Relaxed surfaces of IrPt2Te4 (R-3m)

Miller indices refer to the conventional cell with roughly a = 4.0 Å, c = 36.2 Å. A slab's termination, or an adsorbate's site, needn't be the most stable one. Unless it was free, the lattice is the bulk crystal's, which may come from another functional.

A (0001) slab (IrPt2Te4), relaxed in r2SCAN+rVV10 with the first 3 atoms held:
7
Lattice="3.9644 0 0 -1.9822 3.4332 0 0 0 23.6648" pbc="T T F"
Pt 1.982 1.144 9.868
Te 0 0 11.113
Te 0 2.289 13.808
Te 0 0 7.164
Pt 0 2.289 8.398
Ir 1.982 1.144 15.135
Te 0 0 16.547
